Relaxed surfaces of MgNi4O6 (Cmcm)

Miller indices refer to the conventional cell with roughly a = 2.9 Å, b = 9.7 Å, c = 14.8 Å. A slab's termination, or an adsorbate's site, needn't be the most stable one. Unless it was free, the lattice is the bulk crystal's, which may come from another functional.

A (130) slab (10 Mg, 40 Ni and 60 O atoms), relaxed in r2SCAN:
110
Lattice="6.4309 0 0 0 14.5814 0 0 0 25.3019" pbc="T T F"
O 5.609 3.645 7.15
Mg 3.613 3.645 7.474
O 1.987 2.323 7.695
O 1.987 4.967 7.695
Ni 0.004 2.087 7.822
Ni 0.004 5.204 7.822
O 4.521 1.133 8.094
O 4.521 6.158 8.094
Ni 2.628 0.71 8.238
Ni 2.628 6.581 8.238
O 0.672 0.05 8.496
O 0.672 7.241 8.496
Ni 5.176 7.852 8.603
Ni 5.176 14.02 8.603
O 3.291 8.289 8.754
O 3.291 13.583 8.754
Ni 1.348 9.247 8.984
Ni 1.348 12.625 8.984
O 5.781 9.528 9.068
O 5.781 12.344 9.068
O 2.204 10.936 9.318
O 3.793 3.645 9.424
Mg 1.751 3.645 9.471
Mg 4.256 10.936 9.497
O 0.074 2.321 9.814
O 0.074 4.97 9.814
Ni 4.534 1.994 9.986
Ni 4.534 5.297 9.986
O 2.684 1.115 10.223
O 2.684 6.176 10.223
Ni 0.697 0.653 10.337
Ni 0.697 6.638 10.337
O 5.169 0.005 10.564
O 5.169 7.285 10.564
Ni 3.266 7.916 10.698
Ni 3.266 13.956 10.698
O 1.305 8.379 10.83
O 1.305 13.493 10.83
Ni 5.853 9.265 11.066
Ni 5.853 12.607 11.066
O 3.869 9.608 11.202
O 3.869 12.264 11.202
O 1.886 3.645 11.489
Mg 2.182 10.936 11.491
Mg 6.288 3.645 11.643
O 0.177 10.936 11.628
O 4.585 2.352 11.964
O 4.585 4.939 11.964
Ni 2.623 2.008 12.107
Ni 2.623 5.282 12.107
O 0.724 1.111 12.237
O 0.724 6.18 12.237
Ni 5.216 0.655 12.484
Ni 5.216 6.636 12.484
O 3.283 0.001 12.651
O 3.283 7.29 12.651
Ni 1.348 7.946 12.817
Ni 1.348 13.926 12.817
O 5.838 8.401 13.064
O 5.838 13.471 13.064
Ni 3.941 9.299 13.194
Ni 3.941 12.573 13.194
O 1.979 9.643 13.337
O 1.979 12.229 13.337
O 6.386 3.645 13.673
Mg 0.277 10.936 13.659
Mg 4.382 3.645 13.811
O 4.678 10.936 13.813
O 2.694 2.317 14.1
O 2.694 4.973 14.1
Ni 0.711 1.974 14.235
Ni 0.711 5.317 14.235
O 5.259 1.089 14.472
O 5.259 6.202 14.472
Ni 3.297 0.626 14.604
Ni 3.297 6.665 14.604
O 1.394 7.296 14.737
O 1.394 14.576 14.737
Ni 5.867 7.943 14.964
Ni 5.867 13.929 14.964
O 3.88 8.405 15.079
O 3.88 13.467 15.079
Ni 2.029 9.284 15.316
Ni 2.029 12.588 15.316
O 0.059 9.611 15.487
O 0.059 12.261 15.487
Mg 2.307 3.645 15.805
Mg 4.813 10.936 15.83
O 2.77 10.936 15.877
O 4.36 3.645 15.983
O 0.782 2.237 16.233
O 0.782 5.054 16.233
Ni 5.216 1.956 16.318
Ni 5.216 5.335 16.318
O 3.272 0.998 16.547
O 3.272 6.293 16.547
Ni 1.388 0.561 16.698
Ni 1.388 6.73 16.698
O 5.892 7.34 16.805
O 5.892 14.532 16.805
Ni 3.936 8.001 17.064
Ni 3.936 13.871 17.064
O 2.042 8.424 17.207
O 2.042 13.448 17.207
Ni 0.128 9.378 17.479
Ni 0.128 12.494 17.479
O 4.577 9.614 17.606
O 4.577 12.258 17.606
Mg 2.951 10.936 17.827
O 0.954 10.936 18.151

A (001) slab (2 Mg, 8 Ni and 12 O atoms, net moment 1.3 μB), relaxed in r2SCAN with the first 8 atoms held:
22
Lattice="2.8661 0 0 1.433 4.7827 0 0 0 27.5804" pbc="T T F"
Ni 1.433 1.313 11.452
O 2.866 2.654 11.899
Ni 1.433 3.902 12.807
O 1.433 0.488 13.13
Mg 2.866 1.508 14.451
O 1.433 2.946 14.451
O 1.433 0.488 15.772
Ni 1.433 3.902 16.095
O 2.866 1.78 7.16
Mg 1.433 2.998 7.607
O 2.866 4.259 8.457
Ni 2.866 0.842 8.777
O 1.433 2.153 9.623
Ni 2.866 3.462 10.178
O 1.433 4.752 10.777
O 2.866 2.636 16.973
Ni 1.433 1.331 17.431
O 2.866 0.025 18.044
Ni 2.866 3.535 18.812
O 1.433 2.048 19.245
Ni 2.866 0.907 19.924
O 2.866 4.611 20.429

A (025) slab (10 Mg, 40 Ni and 60 O atoms, net moment 3.3 μB), relaxed in r2SCAN with the first 36 atoms held:
110
Lattice="2.8661 0 0 1.433 28.0084 0 0 0 26.595" pbc="T T F"
Mg 1.433 27.399 11.058
Ni 1.433 24.503 11.218
O 2.866 22.965 11.343
O 2.866 25.839 11.654
O 1.433 0.617 11.806
O 2.866 3.29 11.888
O 1.433 5.78 11.965
O 2.866 8.167 12.14
O 1.433 10.554 12.314
O 2.866 13.044 12.391
O 1.433 15.716 12.474
O 1.433 18.503 12.625
O 1.433 21.378 12.937
Ni 2.866 19.839 13.062
Mg 2.866 16.944 13.222
Ni 2.866 22.755 13.254
Ni 2.866 6.373 13.39
Ni 1.433 8.951 13.375
Ni 2.866 11.466 13.394
Ni 1.433 14.044 13.379
O 1.433 24.213 13.385
Mg 1.433 3.474 13.548
Ni 2.866 25.67 13.516
Ni 1.433 0.578 13.707
O 1.433 27.048 13.833
O 2.866 1.914 14.144
O 2.866 4.701 14.296
O 1.433 7.373 14.378
O 2.866 9.863 14.455
O 1.433 12.25 14.63
O 2.866 14.637 14.804
O 1.433 17.127 14.881
O 2.866 19.8 14.964
O 2.866 22.586 15.115
O 2.866 25.461 15.427
Ni 1.433 23.923 15.552
O 1.433 2.425 7.499
O 2.866 4.873 7.527
O 1.433 27.995 7.489
O 1.433 7.549 7.644
O 1.433 10.433 7.744
O 1.433 13.146 7.961
Mg 2.866 8.891 8.126
Ni 2.866 11.685 8.143
Ni 1.433 5.89 8.269
Ni 2.866 14.478 8.273
Ni 1.433 0.789 8.395
Ni 2.866 3.266 8.398
O 1.433 15.946 8.395
Ni 1.433 26.29 8.485
Ni 2.866 17.34 8.55
O 1.433 18.816 8.817
Ni 2.866 20.283 8.836
O 1.433 21.72 8.931
Mg 2.866 23.181 9.101
O 1.433 24.533 9.137
O 2.866 1.63 9.431
O 2.866 27.238 9.445
O 1.433 4.022 9.689
O 2.866 6.433 9.85
O 1.433 8.969 9.91
O 2.866 11.624 10.01
O 2.866 14.391 10.205
Ni 1.433 15.734 10.572
O 2.866 17.255 10.551
Mg 1.433 12.904 10.718
Ni 1.433 18.613 10.757
Ni 1.433 2.293 10.919
Ni 2.866 4.864 10.887
Ni 1.433 7.379 10.89
Ni 2.866 9.945 10.885
O 2.866 20.039 10.856
Ni 1.433 21.532 10.993
Mg 1.433 21.047 15.362
Ni 2.866 18.077 15.822
Ni 1.433 26.931 15.772
O 1.433 0.386 15.927
Ni 1.433 10.477 15.883
Ni 2.866 13.036 15.883
Ni 1.433 15.532 15.88
Ni 2.866 1.827 16.018
Mg 2.866 7.525 16.05
O 1.433 3.18 16.226
Ni 2.866 4.701 16.198
O 1.433 6.041 16.569
O 1.433 8.803 16.762
O 2.866 11.453 16.86
O 1.433 13.953 16.92
O 1.433 18.589 17.143
O 2.866 16.29 17.155
O 1.433 21.151 17.555
Ni 2.866 22.513 17.586
O 1.433 23.939 17.602
Mg 2.866 25.36 17.656
O 1.433 26.754 17.855
Ni 1.433 0.199 17.95
O 2.866 1.636 17.971
Ni 2.866 19.664 17.991
Ni 1.433 3.118 18.229
Ni 1.433 17.138 18.32
O 2.866 4.499 18.39
Ni 1.433 5.968 18.503
Ni 2.866 14.542 18.531
Ni 1.433 8.755 18.629
Mg 1.433 11.552 18.643
O 2.866 7.296 18.816
O 2.866 10.003 19.029
O 2.866 12.884 19.145
O 2.866 18.049 19.14
O 1.433 15.563 19.275
